Relaxed structures: Fm-3m NaBr(100) on I4/mcm SrS2(001)

2 cells of NaBr(100) on 1 of SrS2(001), with [010] along [010]; the film is strained by +3.6% and +3.6% in the plane and −1.2% along its normal. The learned potential PET-MAD placed the film on the substrate, for up to three pairs of terminations. DFT then relaxed up to 6 Å on each side of the interface, with the rest of the substrate held and the rest of the film rigid, and the same atoms of each slab alone.

The interface (14 Br, 14 Na, 20 S and 10 Sr atoms), relaxed in r2SCAN+rVV10:
58
Lattice="6.1029 0 0 0 6.1029 0 0 0 51.84" pbc="T T F"
S 2.316 0.745 6.6
S 3.786 5.364 6.599
Sr 3.056 3.053 8.223
Sr 0.003 6.098 8.215
S 0.743 2.308 10.07
S 5.358 3.8 10.077
S 3.799 0.743 10.175
S 2.304 5.358 10.175
Sr 0 0 12.044
Sr 3.051 3.051 12.044
S 2.308 0.743 13.952
S 5.359 2.308 13.952
S 0.743 3.795 13.952
S 3.795 5.359 13.952
Sr 0 0 15.861
Sr 3.051 3.051 15.861
S 3.795 0.743 17.77
S 0.743 2.308 17.77
S 5.359 3.795 17.77
S 2.308 5.359 17.77
Sr 0 0 19.679
Sr 3.051 3.051 19.679
S 2.306 0.745 21.532
S 3.798 5.354 21.533
S 5.356 2.303 21.646
S 0.748 3.796 21.644
Sr 3.051 3.049 23.51
Sr 0.001 6.101 23.508
S 3.793 0.737 25.058
S 2.311 5.36 25.059
Br 1.367 1.678 27.652
Br 4.697 4.448 27.671
Na 4.468 1.443 27.788
Na 1.601 4.681 27.789
Br 4.519 1.501 30.644
Na 1.466 1.572 30.604
Br 1.536 4.622 30.644
Na 4.592 4.55 30.611
Br 1.5 1.535 33.545
Na 4.551 1.535 33.545
Na 1.5 4.586 33.545
Br 4.551 4.586 33.545
Na 1.5 1.535 36.453
Br 4.551 1.535 36.453
Br 1.5 4.586 36.453
Na 4.551 4.586 36.453
Br 1.5 1.535 39.361
Na 4.551 1.535 39.361
Na 1.5 4.586 39.361
Br 4.551 4.586 39.361
Na 1.513 1.541 42.295
Br 4.551 1.533 42.259
Br 1.499 4.584 42.259
Na 4.565 4.593 42.295
Na 4.556 1.535 45.123
Na 1.505 4.587 45.123
Br 1.503 1.532 45.24
Br 4.554 4.583 45.24

The strained slab of Fm-3m NaBr(100) alone (14 Br and 14 Na atoms), relaxed in r2SCAN+rVV10:
28
Lattice="6.1029 0 0 0 6.1029 0 0 0 30.72" pbc="T T F"
Br 1.5 1.533 6.572
Br 4.552 4.585 6.572
Na 4.552 1.534 6.689
Na 1.501 4.586 6.689
Na 1.498 1.534 9.52
Na 4.55 4.585 9.52
Br 4.549 1.534 9.556
Br 1.498 4.585 9.556
Br 1.496 1.534 12.452
Na 4.547 1.534 12.452
Na 1.496 4.586 12.452
Br 4.547 4.586 12.452
Na 1.496 1.534 15.361
Br 4.547 1.534 15.361
Br 1.496 4.586 15.361
Na 4.547 4.586 15.361
Br 1.496 1.534 18.269
Na 4.547 1.534 18.269
Na 1.496 4.586 18.269
Br 4.547 4.586 18.269
Na 1.509 1.541 21.203
Br 4.546 1.532 21.166
Br 1.495 4.584 21.166
Na 4.561 4.592 21.203
Na 4.552 1.535 24.03
Na 1.501 4.586 24.03
Br 1.499 1.532 24.148
Br 4.55 4.583 24.148
